Relaxed structures: bilayer CrCu2Se4

The layers stand free in vacuum.

One layer alone (CrCu2Se4), relaxed in r2SCAN+rVV10:
7
Lattice="5.3777 0 0 0 5.3777 0 0 0 22.68" pbc="T T F"
Se 1.427 1.427 12.595
Se 3.951 3.951 12.595
Cu 2.689 0 13.983
Cu 0 2.689 13.983
Cr 2.689 2.689 13.983
Se 3.95 1.427 15.372
Se 1.427 3.95 15.372
